Relaxed crystal structures

Ac2GaAlO6 (Fm-3m), relaxed in r2SCAN:
{"group": "Fm-3m", "cell": {"a": 7.803}, "sites": [["Ac", "8c", 0.25, 0.25, 0.25], ["Al", "4a", 0, 0, 0], ["Ga", "4b", 0.5, 0.5, 0.5], ["O", "24e", 0.2456, 0, 0]]}

Ac2FeAlO6 (Fm-3m), relaxed in r2SCAN:
{"group": "Fm-3m", "cell": {"a": 7.842}, "sites": [["Ac", "8c", 0.25, 0.25, 0.25], ["Al", "4a", 0, 0, 0], ["Fe", "4b", 0.5, 0.5, 0.5], ["O", "24e", 0.2434, 0, 0]]}

PrAcAl2O6 (Fm-3m), relaxed in r2SCAN:
{"group": "Fm-3m", "cell": {"a": 7.631}, "sites": [["Ac", "4a", 0, 0, 0], ["Pr", "4b", 0.5, 0.5, 0.5], ["Al", "8c", 0.25, 0.25, 0.25], ["O", "24d", 0, 0.25, 0.25]]}

Ac4Al3CrO12 (Im-3m), relaxed in r2SCAN:
{"group": "Im-3m", "cell": {"a": 7.763}, "sites": [["Ac", "8c", 0.25, 0.25, 0.25], ["Cr", "2a", 0, 0, 0], ["Al", "6b", 0, 0.5, 0.5], ["O", "12e", 0.2553, 0, 0], ["O", "12d", 0.25, 0, 0.5]]}

Ac4FeAl3O12 (Im-3m), relaxed in r2SCAN:
{"group": "Im-3m", "cell": {"a": 7.784}, "sites": [["Ac", "8c", 0.25, 0.25, 0.25], ["Fe", "2a", 0, 0, 0], ["Al", "6b", 0, 0.5, 0.5], ["O", "12e", 0.2576, 0, 0], ["O", "12d", 0.25, 0, 0.5]]}

Ac4Al3CrO12 (P4/mmm), relaxed in r2SCAN:
{"group": "P4/mmm", "cell": {"a": 7.761, "c": 3.883}, "sites": [["Ac", "4k", 0.2507, 0.2507, 0.5], ["Cr", "1a", 0, 0, 0], ["Al", "1c", 0.5, 0.5, 0], ["Al", "2f", 0, 0.5, 0], ["O", "4l", 0.2561, 0, 0], ["O", "4n", 0.251, 0.5, 0], ["O", "1b", 0, 0, 0.5], ["O", "1d", 0.5, 0.5, 0.5], ["O", "2e", 0, 0.5, 0.5]]}

Ac4Al3CrO12 (P4/mmm), relaxed in r2SCAN:
{"group": "P4/mmm", "cell": {"a": 3.884, "c": 15.503}, "sites": [["Ac", "2h", 0.5, 0.5, 0.1266], ["Ac", "2h", 0.5, 0.5, 0.3759], ["Cr", "1a", 0, 0, 0], ["Al", "2g", 0, 0, 0.2526], ["Al", "1b", 0, 0, 0.5], ["O", "2f", 0, 0.5, 0], ["O", "2g", 0, 0, 0.1294], ["O", "4i", 0, 0.5, 0.252], ["O", "2g", 0, 0, 0.3761], ["O", "2e", 0, 0.5, 0.5]]}
